Relaxed point defects in AgZn3InS5 (P1)

Each is one defect in a periodic cell, named by the atoms that it adds and removes. Nearby atoms may have rearranged, and its site needn't be the most stable one. Unless it was free, the lattice is the bulk crystal's, which may come from another functional.

One interstitial H atom (Ag8HIn8S40Zn24, charge +1), loosely relaxed in r2SCAN:
81
Lattice="-6.4237 3.4011 9.8255 6.4421 3.4056 9.8241 0.0143 13.5766 0.0132" pbc="T T T"
Zn -0.045 3.389 2.046
Zn -0.032 10.174 2.048
S -0.738 5.606 2.087
S -0.73 12.397 2.104
S 2.312 6.904 3.812
S -0.87 2.213 3.889
Zn -0.041 6.841 3.929
S -0.856 9.026 3.905
S 2.347 13.669 3.884
Zn -0.001 13.594 3.961
S 2.288 3.053 5.848
Zn -0.123 3.338 5.782
S -0.622 5.6 5.824
S 2.36 10.017 5.846
Zn 0.053 10.119 5.784
S -0.645 12.369 5.834
H 2.693 4.365 5.855
Ag -3.173 5.609 5.912
Ag 3.468 6.313 5.902
Ag -3.179 12.396 5.924
Ag 3.25 12.381 5.915
S -0.873 9.138 7.685
S -0.88 15.901 7.713
Zn -3.203 9.1 7.753
Zn 3.226 9.123 7.782
Zn -3.222 15.866 7.779
In -0.015 6.848 7.878
In 0 13.597 7.876
Zn 3.287 15.812 7.912
S -3.922 6.883 8.002
S -3.943 13.66 8.012
S 2.48 13.651 8.006
S 2.458 6.906 8.07
S -3.87 3.494 9.691
S 2.555 3.504 9.706
S -3.871 10.284 9.68
S 2.561 10.296 9.7
Ag -6.388 3.395 9.802
Ag 0.026 3.406 9.798
Ag 0.036 10.198 9.798
Zn -3.196 5.714 9.856
Zn 3.264 5.721 9.894
S -0.868 5.795 9.942
S 5.585 5.795 9.936
Zn -3.196 12.508 9.872
Zn 3.24 12.514 9.887
S 5.568 12.596 9.943
S -0.868 12.585 9.953
In -3.167 9.091 11.712
In 3.235 9.094 11.748
S -4.075 6.748 11.817
S 2.365 6.74 11.833
S -4.071 13.533 11.826
S 2.363 13.53 11.835
In -3.182 15.871 11.75
In 3.242 15.874 11.782
Zn -0.016 6.789 11.86
S -0.712 9.009 11.929
Zn -0.019 13.577 11.875
S -0.717 15.799 11.933
Zn -3.157 5.601 13.657
S -0.833 5.625 13.719
S 2.368 10.292 13.704
S -0.842 12.419 13.729
S 2.355 17.081 13.719
Zn 3.206 5.658 13.796
Zn 0.035 10.245 13.761
Zn -3.196 12.471 13.771
Zn 3.23 12.453 13.795
Zn 0.02 16.992 13.794
Zn 0.051 6.725 15.606
Zn 0.059 13.523 15.614
S 2.356 6.656 15.678
S -0.601 9 15.655
S 2.364 13.44 15.672
S -0.647 15.771 15.662
S -0.866 12.524 17.51
S -0.844 19.312 17.521
In 0.06 10.25 17.71
In 0.036 17.002 17.692
Ag 0.045 13.609 19.616

One interstitial H atom (Ag8HIn8S40Zn24, charge -1), relaxed in r2SCAN:
81
Lattice="-6.4237 3.4011 9.8255 6.4421 3.4056 9.8241 0.0143 13.5766 0.0132" pbc="T T T"
Zn -0.078 3.336 2.099
S -0.777 5.569 2.121
Zn -0.017 10.179 2.067
S -0.728 12.404 2.129
Zn 0.097 6.793 3.914
S -0.808 8.993 3.912
S -0.889 2.203 3.973
Zn 0.002 13.599 4.001
S 2.346 13.619 3.959
Zn 0.051 3.35 5.825
S -0.607 5.613 5.833
Ag 3.181 5.672 5.79
S 2.357 9.946 5.829
Zn 0.051 10.102 5.815
S 2.356 3.251 5.895
Ag -3.136 5.613 5.95
S -0.658 12.356 5.866
Ag 3.244 12.306 5.978
Ag -3.197 12.418 5.962
S -0.9 9.133 7.705
S -0.879 15.914 7.714
Zn -3.257 9.135 7.83
Zn 3.22 9.056 7.77
Zn 3.234 15.863 7.795
Zn -3.224 15.963 7.812
In -0.013 6.84 7.914
In 0.003 13.62 7.888
S -3.989 6.893 7.979
S 2.473 6.851 7.994
S 2.477 13.655 8.023
S -3.946 13.758 8.007
S -4.007 10.468 9.598
S 2.571 3.473 9.713
S -3.831 3.607 9.715
S 2.566 10.275 9.697
Ag -6.345 3.411 9.815
Ag 0.017 10.165 9.834
Ag 6.379 10.19 9.845
Ag 0.066 16.916 9.835
Zn 3.21 5.718 9.873
Zn 3.215 12.51 9.893
Zn -3.213 12.592 9.868
S -0.806 5.719 9.973
S 5.535 5.786 9.964
Zn -3.159 5.955 9.952
H -2.436 7.961 10.035
S -0.872 12.592 9.963
S 5.544 12.626 9.962
In -3.062 8.957 11.407
S 2.358 6.723 11.845
In 3.198 9.087 11.778
S -4.062 13.57 11.847
In -3.212 15.93 11.759
In 3.244 15.876 11.788
Zn -0.042 6.826 11.879
S 2.36 13.526 11.857
Zn -0.039 13.573 11.904
S -4.187 6.645 11.962
S -0.598 9.059 12.03
S -0.738 15.794 11.971
S -4.008 10.204 13.471
S -0.871 5.636 13.743
S 2.401 10.308 13.75
S 2.341 17.082 13.728
Zn -3.248 5.621 13.839
Zn 3.208 5.661 13.823
Zn -3.193 12.348 13.761
S -0.825 12.418 13.767
Zn 3.278 12.452 13.815
Zn -0.006 17.029 13.812
Zn 0.062 10.239 13.871
Zn 0.022 6.755 15.623
Zn 0.077 13.531 15.64
S 2.337 6.684 15.68
S -0.686 8.997 15.695
S 2.383 13.452 15.67
S -0.643 15.782 15.692
S -0.876 12.524 17.522
S -0.856 19.325 17.549
In -0.002 10.224 17.723
In 0.033 17.032 17.717

One interstitial H atom (Ag8HIn8S40Zn24, atomic moments summing to 0.6 μB), relaxed in r2SCAN:
81
Lattice="-6.4237 3.4011 9.8255 6.4421 3.4056 9.8241 0.0143 13.5766 0.0132" pbc="T T T"
Zn -0.079 3.381 2.079
S -0.758 5.606 2.106
Zn -0.034 10.176 2.066
S -0.733 12.403 2.124
S 2.368 6.857 3.776
S -0.868 2.223 3.943
Zn 0.033 6.821 3.938
S -0.841 9.01 3.918
S 2.341 13.663 3.927
Zn -0.005 13.606 3.99
Zn 0.045 3.342 5.818
S -0.634 5.601 5.829
S 2.35 9.989 5.845
Zn 0.044 10.12 5.805
S 2.352 3.252 5.887
Ag -3.165 5.616 5.919
Ag 3.207 5.642 5.853
S -0.657 12.372 5.863
Ag -3.193 12.419 5.955
Ag 3.236 12.352 5.951
S -0.881 9.129 7.703
S -0.878 15.921 7.72
Zn -3.223 9.101 7.765
Zn 3.225 9.079 7.769
Zn -3.219 15.916 7.799
Zn 3.228 15.874 7.801
In 0.022 6.843 7.865
In 0.014 13.625 7.889
S -3.978 6.882 7.988
S 2.49 6.868 8.006
S -3.949 13.705 8.033
S 2.486 13.665 8.027
S 2.556 3.495 9.716
S -3.848 3.554 9.714
S -3.896 10.326 9.663
S 2.57 10.281 9.698
Ag -6.369 3.409 9.817
Ag -6.41 10.197 9.822
Ag 0.037 10.193 9.816
Ag 0.052 16.973 9.832
Zn 3.226 5.722 9.879
Zn -3.203 5.83 9.916
Zn -3.204 12.539 9.887
Zn 3.23 12.512 9.891
S -0.84 5.796 9.961
S 5.555 5.8 9.958
H -2.396 7.734 10.042
S -0.869 12.591 9.96
S 5.563 12.601 9.958
In -3.149 9.012 11.634
S 2.371 6.735 11.849
In 3.217 9.097 11.766
S -4.07 13.545 11.848
In -3.203 15.902 11.776
In 3.239 15.883 11.789
S -4.134 6.694 11.919
Zn -0.006 6.799 11.905
S 2.362 13.532 11.851
Zn -0.03 13.579 11.891
S -0.682 9.023 11.966
S -0.731 15.806 11.955
S 2.352 10.298 13.721
S 2.344 17.088 13.731
S -0.85 5.636 13.751
Zn 3.22 5.662 13.824
Zn 0.008 10.246 13.821
Zn -3.196 12.408 13.786
S -0.836 12.432 13.753
Zn 3.241 12.446 13.804
Zn 0 17.018 13.814
Zn -3.208 5.638 13.851
Zn 0.034 6.755 15.637
Zn 0.059 13.539 15.635
S 2.345 6.67 15.688
S -0.67 9.002 15.673
S 2.369 13.452 15.671
S -0.651 15.786 15.688
S -0.868 12.536 17.527
S -0.862 19.327 17.55
In -0.006 10.238 17.705
In 0.026 17.033 17.713

One interstitial Li atom (Ag8In8LiS40Zn24, charge -1), relaxed in r2SCAN:
81
Lattice="-6.4237 3.4011 9.8255 6.4421 3.4056 9.8241 0.0143 13.5766 0.0132" pbc="T T T"
Zn -0.082 3.352 2.075
S -0.746 5.589 2.118
Zn 0.035 10.147 2.116
S -0.656 12.31 2.297
S -0.866 2.168 3.922
S 2.335 6.906 3.879
S 2.415 13.663 3.94
Zn -0.005 6.784 3.996
S -0.855 8.978 3.966
Zn 0.091 13.577 4.038
S 2.348 3.274 5.656
Zn 0.038 3.288 5.779
S -0.66 5.524 5.847
S 2.376 10.182 5.816
Zn 0.062 10.048 5.898
S -0.673 12.328 5.916
Ag -3.175 5.494 6.03
Ag 3.211 5.655 5.953
Ag -3.269 12.544 6.045
Ag 3.301 12.537 6.084
S -0.789 8.899 7.719
Zn 3.291 9.364 7.75
S -0.901 15.889 7.72
Zn 3.095 16.072 7.709
Zn -3.1 9.009 7.769
Zn -3.22 15.861 7.811
In 0.246 6.524 7.932
S 2.631 7.193 7.929
In 0.006 13.615 7.931
S -3.998 6.853 8.009
S -4 13.678 8.139
S 2.468 13.8 8.125
S 1.915 4.183 8.857
S -3.932 3.467 9.731
S -3.81 10.236 9.684
S 2.575 10.383 9.738
Zn 3.197 5.865 9.756
Ag 0.038 10.116 9.753
Zn -3.248 5.706 9.861
Ag -6.333 10.229 9.874
Zn -3.154 12.458 9.923
S -0.945 5.796 10.005
S 5.519 5.761 9.958
S -0.829 12.537 9.997
Zn 3.214 12.614 10.032
S 5.562 12.594 10.014
Ag 6.376 16.888 9.952
Ag -0.027 16.856 10.062
In 3.122 16.101 10.924
In 3.221 9.078 11.737
S -4.11 6.736 11.803
S 2.367 6.722 11.819
In -3.193 9.072 11.773
In -3.221 15.842 11.795
Zn -0.02 6.771 11.889
S -4.017 13.468 11.871
S -0.724 9.001 11.954
Zn 0.053 13.49 11.95
S 2.384 13.462 12.021
S -0.754 15.697 12.06
Li 3.968 14.953 13.519
S 2.43 16.958 13.598
Zn -3.156 5.626 13.702
Zn 3.207 5.522 13.808
S -0.802 5.6 13.753
S 2.343 10.126 13.783
Zn -0.001 10.188 13.827
S -0.809 12.388 13.831
Zn 0.133 16.995 13.834
Zn 3.187 12.246 13.852
Zn -3.161 12.449 13.859
S 2.332 6.559 15.683
Zn 0.028 6.717 15.667
S -0.664 8.97 15.699
S 2.474 13.446 15.703
Zn 0.154 13.548 15.673
S -0.589 15.794 15.727
S -0.793 12.59 17.565
S -0.955 19.355 17.578
In -0.03 10.243 17.725
In -0.038 17.067 17.778

One interstitial Li atom (Ag8In8LiS40Zn24, atomic moments summing to 0.7 μB), relaxed in r2SCAN:
81
Lattice="-6.4237 3.4011 9.8255 6.4421 3.4056 9.8241 0.0143 13.5766 0.0132" pbc="T T T"
Ag -0.017 13.549 0.065
Zn -0.055 3.394 2.065
S -0.744 5.619 2.124
Zn 0.014 10.165 2.06
S -0.699 12.357 2.233
S -0.854 2.216 3.913
S 2.33 6.903 3.888
S -0.874 9.025 3.944
S 2.409 13.675 3.923
Zn -0.004 6.813 3.988
Li -2.264 11.386 3.952
Zn 0.087 13.637 3.992
Zn 0.043 3.334 5.784
S 2.347 3.251 5.762
Zn 0.075 10.107 5.849
S 2.371 10.106 5.849
S -0.656 5.584 5.861
Ag 3.209 5.621 5.94
S -0.667 12.372 5.862
Ag -3.174 5.499 6.034
Ag 3.284 12.465 6.011
Ag -3.255 12.535 6.101
S -0.865 9.111 7.719
S -0.898 15.899 7.682
Zn 3.197 15.932 7.712
Zn -3.19 9.085 7.774
Zn 3.248 9.186 7.758
Zn -3.224 15.889 7.803
In 0.038 6.817 7.892
In 0.011 13.628 7.916
S -3.965 6.886 8.01
S 2.495 7.01 7.957
S -3.995 13.706 8.144
S 2.475 13.71 8.085
S 2.332 3.792 9.325
S -3.903 3.497 9.725
S -3.863 10.268 9.703
S 2.577 10.299 9.721
Zn 3.226 5.844 9.808
Ag -6.391 10.199 9.826
Ag 0.053 10.186 9.822
Ag -0.087 16.971 9.845
Zn -3.232 5.731 9.877
Zn -3.184 12.481 9.934
S -0.905 5.832 9.956
S 5.55 5.804 9.955
Zn 3.211 12.533 9.972
S -0.86 12.572 9.972
S 5.554 12.583 9.983
In 3.149 15.932 11.291
S -4.09 6.742 11.832
S 2.362 6.713 11.837
In -3.208 9.086 11.77
In 3.226 9.064 11.757
In -3.183 15.865 11.783
Zn -0.021 6.789 11.886
S -0.738 9.008 11.944
S -4.04 13.506 11.879
Zn 0.01 13.526 11.921
S 2.354 13.391 11.972
S -0.709 15.759 11.963
S 2.442 16.959 13.629
S -0.809 5.601 13.732
Zn -3.162 5.648 13.755
Zn 3.223 5.555 13.8
S 2.321 10.116 13.788
Zn -0.026 10.195 13.818
Zn -3.181 12.445 13.842
S -0.83 12.397 13.788
Zn 0.109 16.989 13.794
Zn 3.164 12.221 13.854
Zn 0.036 6.72 15.634
Zn 0.101 13.542 15.639
S 2.339 6.574 15.67
S -0.675 8.968 15.692
S 2.432 13.469 15.667
S -0.604 15.786 15.682
S -0.836 12.544 17.527
S -0.89 19.328 17.558
In 0.005 10.231 17.703
In -0.022 17.03 17.738

One interstitial Li atom (Ag18In18LiS90Zn54, charge +1), relaxed in r2SCAN:
181
Lattice="-6.4381 -10.1755 9.8123 -6.4166 10.1894 9.8321 -12.8607 10.1687 -9.8102" pbc="T T T"
S -13.614 8.99 -7.693
S -13.729 12.397 -5.889
Zn -12.875 10.214 -5.842
Li -14.966 4.419 -3.983
S -10.519 6.626 -3.951
Zn -12.804 6.773 -4.016
S -13.541 8.98 -3.965
Ag -16.077 8.979 -3.881
S -13.798 5.667 -2.166
S -7.311 5.724 -2.119
S -13.755 12.515 -2.107
Zn -9.635 5.692 -2.039
Zn -16.087 12.46 -2.034
In -12.798 3.394 -1.858
In -6.424 3.43 -1.948
Zn -16.17 5.757 -1.905
In -12.86 10.23 -1.928
S -16.81 3.487 -1.817
S -10.354 3.47 -1.789
S -3.951 3.48 -1.805
S -16.829 10.25 -1.794
S -10.394 10.256 -1.794
S -16.827 17.026 -1.774
S -10.329 6.871 -0.119
S -16.741 13.655 -0.097
Ag -12.855 6.782 -0.03
S -16.78 6.912 -0.035
Ag -19.264 13.571 -0.011
Zn -16.083 2.315 0.067
Zn -9.629 2.309 0.092
Zn -3.213 2.33 0.058
S -7.304 2.398 0.125
Zn -16.072 9.139 0.084
Zn -9.647 9.101 0.068
S -13.743 9.174 0.133
Zn -16.07 15.881 0.085
S -13.749 2.38 0.165
In -16.084 -1.108 1.942
In -9.664 -1.101 1.941
In -3.219 -1.052 1.919
In -9.645 5.686 1.943
S -16.96 3.327 2.024
S -10.525 3.337 2.031
S -4.091 3.328 2.023
In -16.078 5.671 2.001
S -16.953 10.126 2.045
S -10.52 10.124 2.025
In -16.054 12.467 1.95
S -16.953 16.907 2.042
Zn -19.331 16.969 2.05
S -13.616 -1.186 2.117
S -7.192 -1.167 2.106
Zn -19.35 3.382 2.07
Zn -12.907 3.387 2.097
Zn -6.479 3.384 2.063
S -20.044 5.603 2.13
S -13.608 5.609 2.106
S -7.176 5.608 2.11
Zn -19.336 10.162 2.069
Zn -12.906 10.168 2.071
S -20.028 12.391 2.124
S -13.59 12.397 2.123
S -16.975 0.091 3.888
S -10.54 0.097 3.893
S -4.107 0.091 3.894
S -13.736 2.22 3.932
S -7.3 2.226 3.92
S -16.972 6.896 3.921
S -10.538 6.887 3.886
S -20.164 9.017 3.929
S -13.731 9.015 3.929
S -7.303 9.007 3.92
Zn -19.243 13.595 3.937
S -16.935 13.672 3.907
S -20.182 15.794 3.94
S -13.714 15.799 3.936
Zn -12.88 0.032 3.973
Zn -6.452 0.038 3.966
Zn -16.09 2.244 3.994
Zn -9.654 2.249 3.993
Zn -3.224 2.252 3.989
Zn -19.315 6.819 3.987
Zn -12.876 6.826 3.973
Zn -6.45 6.818 3.971
Zn -9.657 9.04 3.984
Zn -16.085 9.05 4.01
Zn -12.852 13.612 3.981
Zn -16.062 15.835 3.996
Zn -12.826 -3.452 5.796
Zn -6.396 -3.457 5.791
S -13.538 -1.208 5.84
S -7.084 -1.213 5.839
Zn -19.269 3.337 5.808
Zn -12.833 3.336 5.811
Zn -6.402 3.335 5.802
S -13.541 5.583 5.834
S -7.104 5.584 5.844
Zn -19.285 10.122 5.815
Zn -12.823 10.125 5.808
S -4.059 -3.59 5.856
S -10.517 -3.539 5.855
Ag -16.068 -1.175 5.927
Ag -9.624 -1.175 5.928
S -16.963 3.237 5.868
S -10.526 3.244 5.869
S -4.095 3.235 5.869
Ag -22.509 5.593 5.938
S -19.976 5.586 5.854
Ag -9.637 5.609 5.92
S -10.515 10.036 5.864
S -16.978 10.05 5.881
S -19.99 12.434 5.877
Ag -16.036 12.389 5.942
S -13.512 12.378 5.852
Ag -16.073 5.599 5.951
Ag -22.587 12.231 5.964
S -7.312 -4.452 7.689
S -13.757 2.332 7.703
S -7.328 2.335 7.698
S -20.193 9.129 7.713
S -13.759 9.126 7.698
S -7.325 9.116 7.718
Zn -9.658 -4.489 7.763
Zn -16.09 2.289 7.775
Zn -9.662 2.285 7.773
Zn -22.52 9.047 7.812
Zn -16.092 9.085 7.782
Zn -9.658 9.078 7.77
In -6.449 -6.751 7.863
In -12.871 0.038 7.872
In -6.439 0.045 7.873
In -19.3 6.829 7.882
In -12.877 6.83 7.864
In -6.433 6.823 7.874
S -10.401 0.081 8.022
S -16.834 6.881 8.03
S -10.405 6.875 8.008
S -10.31 -3.3 9.699
S -16.741 3.487 9.706
S -10.318 3.487 9.711
S -23.172 10.281 9.718
S -16.739 10.283 9.715
S -10.31 10.294 9.691
Ag -12.837 -3.376 9.805
Ag -6.457 -3.377 9.815
Ag -19.265 3.414 9.811
Ag -12.847 3.406 9.809
Zn -9.641 5.714 9.848
Ag -25.697 10.182 9.819
Ag -19.259 10.17 9.825
Ag -12.836 10.188 9.808
S -7.313 -7.777 9.941
Zn -9.654 -1.068 9.883
S -13.754 -0.992 9.947
S -7.321 -0.978 9.949
Zn -16.084 5.718 9.885
S -13.752 5.796 9.939
S -20.178 5.802 9.958
S -7.314 5.791 9.954
In -9.655 -4.499 11.755
S -10.53 -0.048 11.848
In -16.069 2.297 11.761
In -9.641 2.294 11.76
S -16.948 6.736 11.849
S -10.553 6.785 11.773
Zn -12.922 -0.004 11.88
S -13.591 2.227 11.945
Zn -19.334 6.781 11.891
Zn -12.951 6.801 11.867
S -10.545 -3.306 13.704
S -16.947 3.497 13.712
S -10.481 3.521 13.74
S -13.707 5.627 13.741
Zn -9.733 5.752 13.655
Zn -9.656 -1.165 13.783
Zn -12.86 3.439 13.797
Zn -16.074 5.653 13.809
Zn -12.866 -0.075 15.622
S -10.556 -0.242 15.688
S -13.507 2.193 15.661
Ag -16.05 2.22 15.752

One interstitial F atom (Ag8FIn8S40Zn24, charge +1), loosely relaxed in r2SCAN:
81
Lattice="-6.4237 3.4011 9.8255 6.4421 3.4056 9.8241 0.0143 13.5766 0.0132" pbc="T T T"
Ag 0.008 0.057 0.029
Zn -0.027 3.426 2.024
S -0.741 5.639 2.127
Zn -0.065 10.186 2.092
S -0.781 12.405 2.09
S -0.864 2.243 3.86
S 2.324 6.905 3.915
S -0.871 9.017 3.946
Zn -0.034 13.638 3.925
S 2.318 13.706 3.865
Zn -0.017 6.832 3.987
S 2.309 3.318 5.655
Ag 3.279 12.264 5.655
Zn -0.019 3.331 5.754
Zn 0.027 10.104 5.818
S -0.65 12.357 5.792
Ag -3.173 5.588 5.94
S -0.651 5.586 5.855
Ag 3.27 5.657 5.941
S 2.337 10.009 5.944
Ag -3.207 12.436 5.921
Zn 3.488 2.61 7.367
S -0.923 15.878 7.636
S -0.883 9.119 7.725
Zn 3.243 9.02 7.824
Zn -3.222 9.094 7.82
Zn -3.257 15.858 7.768
In 0.004 6.828 7.885
In -0.18 13.554 7.861
S -3.913 6.873 8.013
S -3.989 13.652 8.047
S 2.479 6.815 8.057
S 2.352 13.71 8.248
S 2.288 15.597 9.206
S -3.881 3.491 9.687
S 2.543 10.238 9.738
S -3.906 10.287 9.734
Ag 0.021 10.204 9.827
Ag 6.436 10.231 9.824
Ag -0.072 16.906 9.777
Zn -3.153 5.707 9.856
S 5.577 5.842 9.93
Zn -3.259 12.508 9.93
S -0.805 5.745 9.96
Zn 3.284 5.989 10.028
S -0.92 12.586 9.994
S 5.517 12.618 9.979
Zn 3.201 12.408 10.071
F 2.869 4.14 10.526
In 3.198 15.87 11.687
S -4.07 6.761 11.769
In -3.209 9.117 11.786
In -3.209 15.873 11.753
Zn -0.042 6.823 11.879
S 2.325 6.861 11.937
In 3.236 9.167 11.857
S -4.109 13.539 11.887
Zn -0.043 13.576 11.923
S -0.747 9.034 11.952
S 2.328 13.477 11.957
S -0.731 15.805 11.962
S -0.846 5.646 13.728
Zn -3.185 5.67 13.662
S 2.352 17.056 13.681
Zn 3.232 5.628 13.76
Zn -0.014 10.249 13.808
S 2.328 10.322 13.798
S -0.872 12.435 13.783
Zn -3.223 12.456 13.847
Zn 0.029 17.042 13.793
Zn 3.216 12.459 13.903
S 2.404 6.636 15.648
Zn 0.129 6.784 15.551
S -0.644 8.999 15.676
Zn 0.05 13.542 15.655
S -0.672 15.808 15.676
S 2.354 13.475 15.757
S -0.867 12.532 17.544
S -0.73 19.379 17.502
In 0.065 10.256 17.69
In -0.016 17.006 17.726

One interstitial F atom (Ag8FIn8S40Zn24, atomic moments summing to 0.8 μB), loosely relaxed in r2SCAN:
81
Lattice="-6.4237 3.4011 9.8255 6.4421 3.4056 9.8241 0.0143 13.5766 0.0132" pbc="T T T"
S -0.617 12.453 2
Zn -0.044 3.375 2.054
S -0.734 5.596 2.1
Zn -0.049 10.2 2.092
S -0.853 2.211 3.91
S 2.375 6.855 3.906
S -0.79 8.942 3.907
F -2.499 11.26 3.934
S 2.349 13.677 3.884
Zn 0.036 6.782 3.958
Zn -0.004 13.568 3.953
Zn 0.036 3.323 5.795
S -0.667 5.566 5.829
Zn 0.017 10.123 5.779
S 2.345 3.229 5.888
Ag -3.214 5.648 5.869
Ag 3.257 5.579 5.949
S 2.336 10 5.865
Ag -3.289 12.34 5.867
S -0.647 12.394 5.877
Ag 3.203 12.366 5.907
S -0.885 9.104 7.69
Zn -3.186 15.84 7.745
S -0.859 15.909 7.717
Zn -3.214 9.023 7.836
Zn 3.188 9.031 7.779
Zn 3.227 15.891 7.839
In 0.001 6.807 7.86
S -3.949 13.595 7.933
In 0.053 13.623 7.884
S -3.95 6.82 8.031
S 2.468 6.824 8.031
S 2.517 13.664 7.981
S -3.846 3.442 9.673
S -3.881 10.246 9.733
S 2.561 10.261 9.689
S 2.611 3.43 9.811
Ag 0.037 10.191 9.783
Zn -3.206 12.473 9.848
Zn 3.234 12.486 9.836
Ag 0.112 16.961 9.813
Zn -3.176 5.671 9.886
Zn 3.219 5.667 9.905
S -0.848 5.776 9.947
S 5.557 5.812 9.939
S -0.889 12.572 9.921
S 5.574 12.598 9.952
S 2.266 13.47 11.722
S -4.072 6.709 11.835
S 2.364 6.784 11.831
In -3.174 9.056 11.783
In 3.237 9.14 11.789
S -4.072 13.496 11.809
In -3.203 15.851 11.771
Zn -0.02 6.792 11.868
S -0.705 9.02 11.927
Zn -0.075 13.563 11.857
S -0.736 15.799 11.927
In 3.325 15.759 11.944
S -0.867 5.658 13.729
S 2.382 10.404 13.717
S -0.862 12.42 13.743
S 2.294 17.198 13.705
Zn -3.22 5.661 13.817
Zn 3.232 5.725 13.784
Zn 0.049 10.249 13.778
Zn -3.217 12.43 13.795
Zn 3.278 12.665 13.775
Zn -0.024 17.04 13.774
Zn 0.057 6.762 15.601
S -0.635 9.011 15.647
Zn -0.017 13.524 15.65
S -0.678 15.784 15.645
S 2.369 6.682 15.688
S 2.27 13.356 15.802
S -0.908 12.513 17.544
S -0.854 19.318 17.496
In 0.019 10.234 17.695
In -0.015 17.009 17.683
Ag 0.075 6.871 19.527
Ag 0.026 13.609 19.627
